Relaxed point defects in Ca3Ga4O9 (Cmm2)

Each is one defect in a periodic cell, named by the atoms that it adds and removes. Nearby atoms may have rearranged, and its site needn't be the most stable one. Unless it was free, the lattice is the bulk crystal's, which may come from another functional.

Ca in place of one O atom (Ca19Ga24O53, charge +4), loosely relaxed in r2SCAN:
96
Lattice="0 0 -10.6168 7.1735 -8.388 0 -7.1735 -8.388 0" pbc="T T T"
Ca 3.948 -7.978 -10.553
Ca -4.06 -8.344 -10.488
Ca 1.78 -13.491 -10.354
Ca -1.813 -13.184 -10.403
Ca 0.349 -6.583 -10.351
Ca -1.769 -3.591 -10.406
Ca 1.899 -3.445 -10.399
Ca -0.706 -9.974 -10.34
Ca 2.259 -10.509 -10.108
O 1.223 -8.688 -9.268
O 5.576 -8.39 -8.865
O 4.162 -6.056 -8.936
O 4.099 -10.829 -8.81
O -4.178 -10.557 -8.79
O -5.916 -8.396 -8.824
O -4.209 -6.267 -8.806
O 1.447 -5.122 -8.789
O -1.439 -11.497 -8.65
O -1.441 -5.307 -8.675
O -0.079 -14.156 -8.528
O 1.594 -11.923 -8.544
O -0.08 -2.65 -8.546
Ga 5.551 -9.982 -7.973
Ga -5.722 -9.968 -7.921
Ga -5.712 -6.847 -7.869
Ga 5.553 -6.803 -7.925
Ga -0.018 -12.356 -7.777
Ga -0.01 -4.479 -7.844
Ga 2.858 -5.632 -7.689
Ga -2.922 -11.105 -7.554
Ga -2.877 -5.802 -7.609
Ga 1.455 -8.51 -7.458
Ga 2.967 -11.313 -7.388
O 2.312 -7.049 -6.671
O 3.546 -4.229 -6.662
O 2.268 -9.903 -6.48
O -3.502 -4.365 -6.503
O -0.059 -8.4 -6.443
O -2.833 -7.114 -6.35
O 5.336 -9.947 -6.2
O -2.681 -10.017 -6.114
O -5.781 -9.89 -6.134
O -5.814 -6.905 -6.089
O 5.377 -6.828 -6.148
O 0.116 -4.594 -6.055
O 0.035 -12.192 -5.993
Ga -1.747 -8.476 -5.922
Ca 6.899 -8.414 -5.358
Ca 3.707 -8.39 -5.164
Ca 1.846 -13.339 -5.089
Ca -1.876 -13.13 -5.127
Ca -4.337 -8.416 -5.056
Ca -1.759 -3.594 -5.124
Ca 1.92 -3.448 -5.141
Ca 0.474 -6.637 -4.907
Ca 0.423 -10.126 -4.811
O -1.372 -8.363 -4.041
O 1.704 -8.322 -3.93
O 4.239 -10.813 -3.599
O -4.257 -10.546 -3.495
O -6.045 -8.369 -3.467
O 5.485 -8.341 -3.513
O -4.268 -6.131 -3.457
O 4.162 -5.885 -3.518
O 1.462 -11.667 -3.378
O 1.452 -5.01 -3.407
O -1.429 -11.559 -3.322
O -1.495 -5.125 -3.332
O -0.08 -2.564 -3.197
O -0.043 -14.08 -3.128
Ga 5.561 -6.723 -2.672
Ga -5.747 -9.949 -2.578
Ga 5.529 -9.935 -2.608
Ga -5.742 -6.797 -2.589
Ga -0.04 -4.366 -2.526
Ga -0.002 -12.279 -2.437
Ga 2.931 -11.161 -2.416
Ga -2.915 -11.062 -2.352
Ga -2.953 -5.576 -2.292
Ga 2.872 -5.453 -2.307
Ga -1.623 -8.276 -2.221
Ga 1.632 -8.265 -2.143
O 2.677 -9.614 -1.415
O -0.011 -8.377 -1.288
O -3.554 -12.465 -1.245
O 3.475 -12.528 -1.191
O -2.434 -9.692 -1.204
O -2.482 -6.971 -1.203
O 2.315 -6.794 -1.161
O 5.568 -6.758 -0.865
O -5.584 -9.865 -0.797
O 5.471 -9.912 -0.805
O -5.639 -6.963 -0.812
O 0.076 -4.518 -0.732
O 0.148 -11.971 -0.62
Ca 7.074 -8.434 -0.051

Ca in place of one O atom (Ca19Ga24O53, charge -2), relaxed in r2SCAN:
96
Lattice="0 0 -10.6168 7.1735 -8.388 0 -7.1735 -8.388 0" pbc="T T T"
Ca 1.74 -13.517 -10.449
Ca -1.576 -13.328 -10.394
Ca -3.883 -8.288 -10.352
Ca 3.871 -7.994 -10.437
Ca -1.822 -3.59 -10.372
Ca 1.936 -3.614 -10.402
Ca -1.022 -10.064 -10.19
Ca 0.056 -6.759 -10.078
Ca 1.977 -10.379 -9.947
O 1.775 -8.29 -9.177
O -1.723 -8.254 -9.119
O 0.023 -14.429 -8.879
O -4.144 -6.212 -8.875
O 4.199 -6.079 -8.925
O 4.063 -10.857 -8.827
O -4.296 -10.791 -8.755
O -5.755 -8.464 -8.814
O 5.588 -8.466 -8.848
O -1.61 -11.788 -8.696
O -1.416 -5.22 -8.69
O 1.443 -5.177 -8.668
O -0.115 -2.645 -8.442
Ga -5.675 -6.814 -7.975
Ga 5.681 -6.807 -8.018
Ga -5.722 -10.016 -7.863
Ga 5.423 -10.009 -7.878
Ga -0.01 -4.455 -7.783
Ga 0.113 -11.224 -7.732
Ga 2.729 -11.591 -7.564
Ga -2.968 -11.281 -7.58
Ga -2.846 -5.77 -7.616
Ga 2.901 -5.742 -7.641
Ga 1.651 -8.581 -7.351
Ga -1.557 -8.512 -7.321
O 2.611 -9.962 -6.53
O -2.499 -9.893 -6.477
O 2.49 -7.101 -6.519
O -3.395 -4.369 -6.471
O 3.539 -4.317 -6.547
O 0.053 -8.41 -6.42
O -2.344 -7.056 -6.435
O -5.487 -6.897 -6.201
O 5.578 -6.851 -6.24
O -5.592 -9.925 -6.079
O 5.566 -9.872 -6.099
O -0.058 -11.985 -6.026
O 0.026 -4.62 -5.99
Ca -0.004 -16.674 -5.283
Ca -1.724 -13.249 -5.156
Ca 1.714 -13.247 -5.158
Ca 3.765 -8.461 -5.063
Ca -3.77 -8.393 -5.089
Ca 1.868 -3.561 -5.106
Ca -1.8 -3.514 -5.093
Ca -0.056 -6.752 -4.826
Ca -0.024 -10.069 -4.629
O 1.522 -8.357 -3.851
O 0.029 -14.554 -3.846
O -1.593 -8.361 -3.849
O -4.208 -10.818 -3.485
O 4.215 -10.766 -3.516
O -5.604 -8.447 -3.522
O 5.641 -8.395 -3.479
O -4.217 -5.988 -3.536
O 4.229 -5.988 -3.533
O 1.447 -5.11 -3.369
O -1.339 -11.581 -3.273
O 1.387 -11.636 -3.316
O -1.444 -5.113 -3.339
O -0.004 -2.598 -3.161
Ga -1.423 -15.076 -2.693
Ga -5.702 -6.769 -2.725
Ga -5.595 -9.99 -2.565
Ga 5.591 -9.961 -2.56
Ga 0.01 -4.398 -2.462
Ga 2.859 -11.166 -2.355
Ga -2.847 -11.194 -2.329
Ga -2.927 -5.567 -2.314
Ga 2.924 -5.567 -2.333
Ga 0.038 -12.502 -2.215
Ga -1.648 -8.319 -2.06
Ga 1.576 -8.318 -2.057
O 2.685 -9.635 -1.308
O -3.49 -12.597 -1.226
O 3.53 -12.549 -1.212
O -2.577 -9.739 -1.208
O -2.431 -6.894 -1.156
O 2.314 -6.84 -1.165
O -0.031 -8.481 -1.123
O -5.536 -7.053 -0.932
O 5.566 -6.944 -0.899
O -5.566 -9.992 -0.774
O 5.586 -9.989 -0.775
O 0.031 -4.609 -0.671
O 0.389 -11.682 -0.314
Ca -0.026 -0.075 -0.005

Ca in place of one O atom (Ca19Ga24O53, charge +3, atomic moments summing to 0.6 μB), loosely relaxed in r2SCAN:
96
Lattice="0 0 -10.6168 7.1735 -8.388 0 -7.1735 -8.388 0" pbc="T T T"
Ca 1.743 -13.668 -10.526
Ca 3.982 -8.051 -10.525
Ca 1.906 -3.644 -10.453
Ca -1.771 -13.21 -10.441
Ca -3.813 -8.507 -10.428
Ca -1.809 -3.552 -10.417
Ca -0.693 -9.922 -10.216
Ca -0.275 -6.682 -10.167
Ca 2.228 -10.715 -9.998
O 1.352 -8.918 -9.182
O -1.797 -8.289 -9.163
O -4.194 -10.77 -8.868
O 5.773 -8.352 -8.866
O 4.227 -6.075 -8.945
O -5.631 -8.344 -8.819
O 1.408 -5.218 -8.753
O -1.423 -11.633 -8.722
O 4.103 -10.765 -8.733
O -4.336 -5.744 -8.67
O -1.48 -5.087 -8.668
O 0.008 -14.164 -8.551
O 0.01 -2.614 -8.577
Ga 5.703 -9.953 -8.062
Ga 0.113 -12.297 -7.863
Ga -5.577 -9.967 -7.945
Ga 5.625 -6.766 -7.92
Ga -5.63 -6.784 -7.834
Ga 0.027 -4.439 -7.82
Ga 2.877 -5.689 -7.729
Ga -2.885 -11.214 -7.642
Ga -2.888 -5.563 -7.556
Ga 1.505 -8.548 -7.405
Ga -1.729 -8.382 -7.35
Ga 3.553 -10.885 -6.914
O 2.533 -7.162 -6.736
O 3.597 -4.292 -6.664
O -2.541 -9.843 -6.506
O -0.084 -8.349 -6.524
O -2.528 -6.961 -6.464
O 5.195 -10.04 -6.299
O 2.193 -9.919 -6.299
O -3.408 -4.215 -6.326
O -5.747 -9.984 -6.17
O 0.005 -12.207 -6.067
O -5.607 -6.906 -6.056
O 5.539 -6.897 -6.14
O 0.087 -4.627 -6.035
Ca 7.131 -8.412 -5.35
Ca -1.816 -13.229 -5.157
Ca 1.937 -3.559 -5.163
Ca 1.869 -13.241 -5.113
Ca -3.748 -8.412 -5.021
Ca 3.644 -8.172 -4.964
Ca -1.618 -3.584 -4.967
Ca 0.075 -10.029 -4.842
Ca -0.1 -6.763 -4.806
O -1.601 -8.399 -3.901
O 1.537 -8.268 -3.863
O -4.166 -10.7 -3.564
O -5.738 -8.443 -3.574
O 4.227 -6.066 -3.563
O 4.278 -10.778 -3.528
O 5.702 -8.387 -3.502
O -4.186 -6.019 -3.481
O -1.386 -11.666 -3.363
O 1.462 -11.594 -3.425
O 1.481 -5.06 -3.392
O -1.42 -5.173 -3.313
O -0.023 -2.608 -3.173
O 0.063 -14.138 -3.135
Ga -5.597 -6.87 -2.683
Ga -5.612 -10.011 -2.628
Ga 5.616 -9.954 -2.555
Ga 5.672 -6.771 -2.637
Ga 0.074 -12.307 -2.463
Ga 0.034 -4.422 -2.468
Ga -2.851 -11.139 -2.371
Ga 2.908 -11.137 -2.399
Ga 2.925 -5.564 -2.362
Ga -2.897 -5.58 -2.261
Ga -1.612 -8.314 -2.116
Ga 1.604 -8.291 -2.058
O -3.487 -12.571 -1.308
O 2.605 -9.696 -1.288
O 3.483 -12.534 -1.193
O -2.398 -9.796 -1.205
O -0.01 -8.354 -1.18
O 2.473 -6.878 -1.186
O -2.396 -6.914 -1.116
O -5.465 -7.138 -0.911
O -5.527 -10.021 -0.837
O 5.517 -9.879 -0.757
O 5.702 -6.82 -0.838
O -0.029 -4.591 -0.682
O 0.225 -12.078 -0.636
Ca 0.071 -0.111 -0.051

Ca in place of one O atom (Ca19Ga24O53, charge -1, atomic moments summing to 0.6 μB), relaxed in r2SCAN:
96
Lattice="0 0 -10.6168 7.1735 -8.388 0 -7.1735 -8.388 0" pbc="T T T"
Ca 1.731 -13.554 -10.503
Ca 3.868 -7.971 -10.455
Ca -1.583 -13.3 -10.403
Ca -3.885 -8.326 -10.368
Ca -1.824 -3.599 -10.376
Ca 1.936 -3.619 -10.41
Ca -0.957 -10.017 -10.216
Ca 0.031 -6.744 -10.105
Ca 2.061 -10.427 -10.012
O 1.715 -8.381 -9.191
O -1.727 -8.26 -9.115
O 5.579 -8.452 -8.856
O 4.202 -6.051 -8.92
O 0.019 -14.336 -8.788
O 4.042 -10.882 -8.785
O -4.267 -10.78 -8.768
O -5.756 -8.443 -8.819
O -4.178 -6.127 -8.849
O -1.535 -11.72 -8.669
O -1.434 -5.193 -8.675
O 1.437 -5.17 -8.68
O -0.106 -2.63 -8.466
Ga -5.676 -6.807 -7.955
Ga 5.671 -6.801 -8.004
Ga -5.703 -10.007 -7.876
Ga 5.451 -10.002 -7.89
Ga 0.198 -11.555 -7.782
Ga -0.009 -4.44 -7.788
Ga -2.942 -11.241 -7.572
Ga -2.868 -5.721 -7.601
Ga 2.903 -5.686 -7.644
Ga 2.754 -11.459 -7.458
Ga 1.659 -8.507 -7.354
Ga -1.608 -8.455 -7.314
O 3.568 -4.285 -6.554
O -2.495 -9.859 -6.468
O 2.58 -9.879 -6.485
O 0.033 -8.484 -6.483
O 2.45 -7.034 -6.519
O -2.344 -6.998 -6.415
O -3.47 -4.34 -6.447
O -5.491 -6.913 -6.184
O 5.542 -6.878 -6.226
O -5.589 -9.931 -6.093
O 5.552 -9.889 -6.111
O -0.046 -12.058 -6.03
O 0.03 -4.615 -5.999
Ca -0.008 -16.7 -5.282
Ca -1.739 -13.275 -5.13
Ca 1.718 -13.294 -5.105
Ca -3.774 -8.392 -5.062
Ca 1.873 -3.559 -5.108
Ca -1.792 -3.527 -5.091
Ca 3.773 -8.397 -5.049
Ca -0.053 -6.766 -4.856
Ca -0.028 -10.08 -4.661
O -1.595 -8.375 -3.868
O 1.51 -8.343 -3.878
O 0.015 -14.559 -3.807
O -4.197 -10.82 -3.486
O 4.23 -10.79 -3.525
O -5.618 -8.466 -3.522
O 5.643 -8.419 -3.474
O -4.215 -6.021 -3.511
O 4.213 -6.033 -3.532
O 1.45 -5.108 -3.374
O -1.336 -11.615 -3.286
O 1.387 -11.634 -3.34
O -1.444 -5.128 -3.341
O -0.006 -2.609 -3.152
Ga -5.706 -6.801 -2.71
Ga 5.731 -6.726 -2.687
Ga -5.594 -10.01 -2.565
Ga 5.59 -9.982 -2.556
Ga 0.009 -4.412 -2.466
Ga 2.861 -11.165 -2.387
Ga -2.834 -11.198 -2.333
Ga -2.923 -5.568 -2.305
Ga 2.92 -5.563 -2.333
Ga 0.057 -12.51 -2.23
Ga -1.65 -8.314 -2.08
Ga 1.573 -8.302 -2.084
O 2.691 -9.622 -1.351
O -3.478 -12.602 -1.228
O 3.516 -12.541 -1.212
O -2.547 -9.751 -1.207
O 2.307 -6.835 -1.163
O -0.03 -8.46 -1.148
O -2.432 -6.9 -1.148
O -5.545 -7.095 -0.922
O 5.584 -6.926 -0.885
O -5.559 -10.003 -0.773
O 5.553 -9.988 -0.766
O 0.02 -4.611 -0.672
O 0.411 -11.687 -0.266
Ca -0.03 -0.11 -0.013

Ca in place of one Ga atom (Ca19Ga23O54, charge -1), relaxed in r2SCAN:
96
Lattice="0 0 -10.6168 7.1735 -8.388 0 -7.1735 -8.388 0" pbc="T T T"
Ca -1.851 -13.26 -10.432
Ca 1.853 -13.26 -10.432
Ca -1.831 -3.532 -10.442
Ca 1.834 -3.53 -10.442
Ca -3.729 -8.366 -10.334
Ca 3.731 -8.364 -10.334
Ca 0.002 -6.768 -10.156
Ca -0.001 -10.084 -10.098
O -1.554 -8.348 -9.185
O 1.556 -8.346 -9.185
O -1.57 -11.559 -8.887
O 1.572 -11.557 -8.888
O -4.176 -6.1 -8.852
O 4.179 -6.101 -8.852
O 0.001 -14.41 -8.762
O -4.277 -10.753 -8.847
O 4.281 -10.755 -8.847
O -5.683 -8.446 -8.833
O 5.686 -8.447 -8.832
O -1.441 -5.141 -8.72
O 1.445 -5.141 -8.721
O 0.002 -2.626 -8.48
Ga -5.633 -6.842 -7.974
Ga 5.636 -6.842 -7.974
Ga -5.632 -9.996 -7.882
Ga 5.636 -9.997 -7.882
Ga 0.002 -4.442 -7.824
Ca 0.002 -12.427 -7.711
Ga -2.895 -11.143 -7.718
Ga 2.898 -11.142 -7.719
Ga -2.881 -5.621 -7.642
Ga 2.884 -5.621 -7.642
Ga -1.607 -8.392 -7.382
Ga 1.61 -8.391 -7.382
O -3.582 -12.568 -6.626
O 3.583 -12.568 -6.626
O -2.527 -9.787 -6.546
O 2.532 -9.785 -6.548
O 0.001 -8.473 -6.477
O -2.382 -6.933 -6.475
O 2.384 -6.932 -6.475
O -5.567 -6.796 -6.178
O 5.57 -6.795 -6.177
O -5.574 -9.868 -6.098
O 5.579 -9.869 -6.099
O 0.001 -4.57 -6.028
O 0.002 -12.143 -5.627
Ca 0.001 -16.712 -5.351
Ca -1.879 -13.19 -5.067
Ca 1.881 -13.191 -5.066
Ca -3.728 -8.366 -5.056
Ca 3.73 -8.365 -5.056
Ca -1.856 -3.516 -5.145
Ca 1.858 -3.515 -5.145
Ca 0.002 -6.754 -4.853
Ca 0.001 -10.055 -4.712
O -1.577 -8.372 -3.873
O 1.579 -8.37 -3.874
O -4.211 -10.74 -3.523
O 4.213 -10.74 -3.524
O -5.707 -8.383 -3.54
O 5.708 -8.383 -3.54
O -4.18 -6.071 -3.517
O 4.183 -6.07 -3.517
O -1.443 -5.118 -3.427
O 1.446 -5.118 -3.428
O -1.479 -11.642 -3.3
O 1.481 -11.642 -3.3
O 0.001 -14.202 -3.159
O 0.002 -2.596 -3.234
Ga -5.627 -9.965 -2.618
Ga 5.629 -9.966 -2.618
Ga -5.603 -6.816 -2.6
Ga 5.606 -6.816 -2.599
Ga 0.001 -12.376 -2.501
Ga 0.002 -4.402 -2.538
Ga -2.922 -11.15 -2.273
Ga 2.924 -11.15 -2.273
Ga -2.854 -5.618 -2.327
Ga 2.856 -5.617 -2.327
Ga -1.619 -8.391 -2.066
Ga 1.622 -8.39 -2.066
O -3.551 -4.206 -1.273
O 3.553 -4.205 -1.272
O -2.511 -9.768 -1.178
O 2.519 -9.765 -1.181
O 0.002 -8.468 -1.196
O -2.371 -6.93 -1.167
O 2.372 -6.928 -1.166
O -5.582 -9.907 -0.835
O 5.588 -9.91 -0.835
O -5.502 -6.912 -0.822
O 5.503 -6.913 -0.821
O 0.001 -12.233 -0.711
O 0.002 -4.58 -0.748
Ca 0.001 -16.748 -0.003

Ga in place of one O atom (Ca18Ga25O53, charge +1), loosely relaxed in r2SCAN:
96
Lattice="0 0 -10.6168 7.1735 -8.388 0 -7.1735 -8.388 0" pbc="T T T"
Ca -1.841 -13.264 -10.371
Ca 1.777 -13.297 -10.444
Ca -3.797 -8.284 -10.388
Ca 3.929 -8.005 -10.43
Ca 1.856 -3.554 -10.445
Ca -1.866 -3.519 -10.408
Ca -0.75 -10.119 -10.316
Ca -0.108 -6.712 -10.212
Ga 2.141 -10.288 -10.005
O 1.867 -8.531 -9.205
O -1.65 -8.352 -9.206
O -4.185 -10.816 -8.808
O 3.972 -10.796 -8.783
O -5.672 -8.406 -8.818
O 5.688 -8.407 -8.816
O 4.219 -6.092 -8.841
O -4.199 -6.033 -8.835
O 1.429 -5.181 -8.728
O -1.45 -5.14 -8.731
O -1.315 -11.676 -8.619
O 0.038 -14.172 -8.498
O -0.073 -2.599 -8.509
Ga -5.623 -10.009 -7.926
Ga 5.471 -9.993 -7.914
Ga -5.598 -6.818 -7.891
Ga 5.66 -6.807 -7.881
Ga -0.004 -4.423 -7.838
Ga 0.251 -12.303 -7.713
Ga 2.87 -5.653 -7.653
Ga -2.835 -11.22 -7.605
Ga -2.854 -5.65 -7.624
Ga 2.624 -11.423 -7.507
Ga 1.701 -8.484 -7.363
Ga -1.614 -8.419 -7.391
O 0.04 -8.417 -6.589
O 3.58 -4.247 -6.605
O -2.429 -9.84 -6.498
O -2.384 -6.986 -6.487
O 2.503 -7.036 -6.533
O -3.514 -4.275 -6.512
O 2.411 -9.931 -6.43
O -5.556 -9.925 -6.14
O 5.504 -9.893 -6.133
O -5.516 -6.905 -6.107
O 5.576 -6.894 -6.103
O 0.024 -4.594 -6.047
O -0.069 -12.22 -5.911
Ca 0.003 -0.034 -5.348
Ca -1.886 -13.265 -5.127
Ca 1.841 -13.281 -5.083
Ca -3.742 -8.407 -5.076
Ca -1.821 -3.522 -5.123
Ca 1.867 -3.536 -5.143
Ca 3.758 -8.442 -5.03
Ca -0.026 -6.752 -4.88
Ca 0.024 -10.043 -4.833
O -1.548 -8.38 -3.915
O 1.564 -8.361 -3.871
O -4.203 -10.722 -3.539
O 4.241 -10.723 -3.521
O -5.707 -8.397 -3.522
O 5.727 -8.386 -3.495
O -4.178 -6.062 -3.5
O 4.214 -6.045 -3.487
O -1.448 -11.633 -3.402
O -1.431 -5.124 -3.414
O 1.451 -5.092 -3.41
O 1.454 -11.614 -3.34
O 0.036 -14.176 -3.193
O 0 -2.583 -3.185
Ga -5.612 -9.974 -2.6
Ga 5.628 -9.958 -2.56
Ga -5.598 -6.824 -2.61
Ga 5.655 -6.791 -2.616
Ga -0.015 -12.364 -2.523
Ga -0.001 -4.397 -2.518
Ga -2.885 -11.153 -2.351
Ga 2.92 -11.139 -2.334
Ga -2.855 -5.589 -2.325
Ga 2.88 -5.556 -2.337
Ga -1.578 -8.348 -2.127
Ga 1.63 -8.308 -2.075
O -3.552 -12.556 -1.268
O 3.573 -12.57 -1.275
O 2.727 -9.63 -1.252
O -2.462 -9.768 -1.218
O 0.024 -8.493 -1.179
O -2.321 -6.912 -1.175
O 2.354 -6.842 -1.154
O -5.514 -9.909 -0.812
O 5.597 -9.894 -0.769
O -5.507 -6.902 -0.82
O 5.629 -6.834 -0.819
O -0.106 -12.232 -0.731
O -0.034 -4.567 -0.723
Ca 0.04 -0.046 -0.002

Ga in place of one O atom (Ca18Ga25O53, charge +3), loosely relaxed in r2SCAN:
96
Lattice="0 0 -10.6168 7.1735 -8.388 0 -7.1735 -8.388 0" pbc="T T T"
Ca -4.172 -8.011 -10.577
Ca 1.852 -13.238 -10.47
Ca -1.855 -3.604 -10.474
Ca -1.828 -13.338 -10.413
Ca 0.768 -10.108 -10.351
Ca 3.821 -8.367 -10.384
Ca 1.844 -3.402 -10.39
Ca 0.499 -6.591 -10.242
Ga -2.222 -9.903 -9.525
O 1.674 -8.366 -9.178
O 4.249 -10.787 -8.859
O -4.213 -6.094 -8.928
O -3.987 -10.575 -8.794
O 5.682 -8.394 -8.816
O -5.787 -8.338 -8.848
O 4.21 -6.039 -8.774
O 1.463 -11.659 -8.713
O -1.588 -11.595 -8.703
O -1.369 -5.193 -8.73
O 1.536 -5.046 -8.698
O -0.046 -14.128 -8.529
O 0.103 -2.586 -8.521
Ga -0.031 -12.32 -7.857
Ga 5.655 -9.999 -7.934
Ga -5.583 -9.885 -7.918
Ga -5.643 -6.751 -7.915
Ga 5.617 -6.824 -7.867
Ga 0.037 -4.413 -7.814
Ga -2.859 -5.662 -7.728
Ga 2.939 -11.198 -7.642
Ga 2.871 -5.69 -7.577
Ga -1.659 -8.561 -7.394
Ga 1.637 -8.448 -7.362
Ga -2.954 -11.273 -7.33
O -2.57 -7.135 -6.698
O -3.564 -4.273 -6.656
O -0.036 -8.411 -6.594
O 2.469 -9.869 -6.504
O 2.352 -6.995 -6.436
O 3.524 -4.3 -6.45
O -2.318 -9.945 -6.295
O -5.378 -9.895 -6.152
O -0.105 -12.182 -6.074
O 5.618 -9.964 -6.148
O 5.51 -6.925 -6.089
O -5.618 -6.826 -6.139
O 0.027 -4.584 -6.025
Ca 0.005 -0.024 -5.357
Ca 1.827 -13.178 -5.187
Ca -1.863 -3.574 -5.151
Ca -1.832 -13.326 -5.03
Ca -3.735 -8.37 -4.992
Ca 3.751 -8.439 -5.043
Ca 1.817 -3.489 -5.031
Ca 0.153 -6.736 -4.864
Ca -0.164 -10.044 -4.804
O 1.512 -8.405 -3.905
O -1.623 -8.439 -3.752
O 4.195 -10.712 -3.578
O -4.24 -6.01 -3.587
O -5.716 -8.364 -3.54
O 5.736 -8.405 -3.519
O 4.151 -6.085 -3.475
O 1.399 -11.65 -3.407
O -4.186 -10.672 -3.399
O -1.429 -5.13 -3.388
O 1.454 -5.127 -3.382
O -1.49 -11.604 -3.293
O -0.095 -14.142 -3.223
O 0.021 -2.586 -3.187
Ga -5.694 -6.741 -2.712
Ga 5.606 -9.991 -2.617
Ga -5.65 -9.913 -2.575
Ga 5.579 -6.841 -2.599
Ga -0.023 -12.354 -2.482
Ga 0.011 -4.4 -2.509
Ga 2.874 -11.168 -2.401
Ga -2.905 -5.609 -2.393
Ga 2.869 -5.583 -2.276
Ga -2.897 -11.148 -2.199
Ga 1.578 -8.346 -2.125
Ga -1.617 -8.364 -1.958
O 3.56 -12.58 -1.334
O 2.443 -9.793 -1.245
O -2.57 -6.966 -1.204
O 3.575 -4.184 -1.188
O -0.001 -8.388 -1.09
O 2.342 -6.929 -1.146
O -5.749 -6.776 -0.91
O 5.528 -9.949 -0.827
O -5.534 -9.775 -0.786
O -2.438 -9.848 -0.846
O 5.45 -6.925 -0.815
O 0.011 -12.165 -0.683
O 0.097 -4.529 -0.714
Ca 7.055 -8.401 -0.047

Ga in place of one O atom (Ca18Ga25O53, charge +5), loosely relaxed in r2SCAN:
96
Lattice="0 0 -10.6168 7.1735 -8.388 0 -7.1735 -8.388 0" pbc="T T T"
Ca 1.9 -13.23 -10.464
Ca -4.06 -8.027 -10.527
Ca -1.581 -13.639 -10.429
Ca 0.593 -10.12 -10.392
Ca -1.935 -3.653 -10.44
Ga -2.791 -10.96 -10.267
Ca 3.839 -8.483 -10.321
Ca 1.541 -3.417 -10.346
Ca 0.446 -6.618 -10.247
O 1.548 -8.396 -9.213
O -1.572 -11.448 -8.859
O 4.178 -10.71 -8.885
O -4.04 -10.606 -8.893
O -5.735 -8.364 -8.88
O -4.193 -6.122 -8.875
O 1.449 -11.642 -8.794
O 5.755 -8.393 -8.779
O 4.233 -6.055 -8.821
O 1.497 -5.076 -8.72
O -1.409 -5.229 -8.644
O -0.072 -14.126 -8.548
O 0.053 -2.629 -8.543
Ga -0.024 -12.301 -7.934
Ga 5.623 -10.022 -7.949
Ga -5.655 -9.901 -7.941
Ga -5.682 -6.778 -7.949
Ga 5.587 -6.832 -7.83
Ga 0.027 -4.464 -7.773
Ga 2.882 -11.18 -7.661
Ga -2.885 -5.685 -7.624
Ga 2.915 -5.601 -7.64
Ga -2.863 -11.073 -7.429
Ga 1.579 -8.38 -7.414
O 3.541 -12.619 -6.659
O -3.579 -12.553 -6.591
O 2.306 -9.87 -6.523
O 2.401 -6.948 -6.511
O 0.043 -8.305 -6.404
O -2.745 -6.923 -6.292
O -0.071 -12.127 -6.157
O 5.485 -9.987 -6.169
O -5.602 -9.869 -6.17
O -2.616 -9.821 -6.19
O -5.785 -6.887 -6.17
O 5.418 -6.878 -6.057
O 0.126 -4.564 -5.987
Ga -1.652 -8.302 -5.914
Ca 6.985 -8.429 -5.339
Ca 1.819 -13.284 -5.202
Ca 3.766 -8.563 -5.161
Ca -1.861 -3.638 -5.17
Ca -1.816 -13.203 -5.106
Ca -4.253 -8.293 -5.061
Ca 1.897 -3.421 -5.079
Ca 0.43 -10.106 -4.835
Ca 0.617 -6.606 -4.831
O -1.345 -8.396 -4.008
O 1.801 -8.362 -3.857
O 4.229 -10.782 -3.576
O 5.494 -8.364 -3.55
O -4.276 -6.154 -3.602
O 1.499 -11.71 -3.429
O -1.314 -11.467 -3.425
O -4.171 -10.594 -3.445
O -5.966 -8.392 -3.441
O -1.409 -5.173 -3.435
O 1.551 -4.981 -3.256
O -0.065 -14.149 -3.228
O 4.329 -5.549 -3.194
O 0.014 -2.57 -3.164
Ga 5.586 -9.962 -2.623
Ga -5.722 -6.764 -2.627
Ga 5.572 -6.8 -2.635
Ga 0.024 -12.359 -2.531
Ga -5.649 -9.95 -2.536
Ga -2.908 -5.644 -2.474
Ga -0.045 -4.378 -2.52
Ga -2.79 -11.154 -2.428
Ga 2.932 -11.197 -2.371
Ga -1.51 -8.333 -2.179
Ga 1.732 -8.332 -2.073
Ga 2.898 -5.485 -2.106
O -2.561 -7.073 -1.37
O -3.601 -4.272 -1.356
O 2.447 -9.846 -1.197
O 0.055 -8.348 -1.238
O 2.422 -6.884 -1.06
O -2.317 -9.856 -1.047
O -3.419 -12.305 -0.91
O 5.478 -7.116 -0.872
O 5.582 -10.035 -0.827
O -5.4 -9.826 -0.758
O -5.719 -6.802 -0.83
O -0.002 -12.215 -0.729
O -0.029 -4.606 -0.729
Ca -0.061 -0.099 -0.046
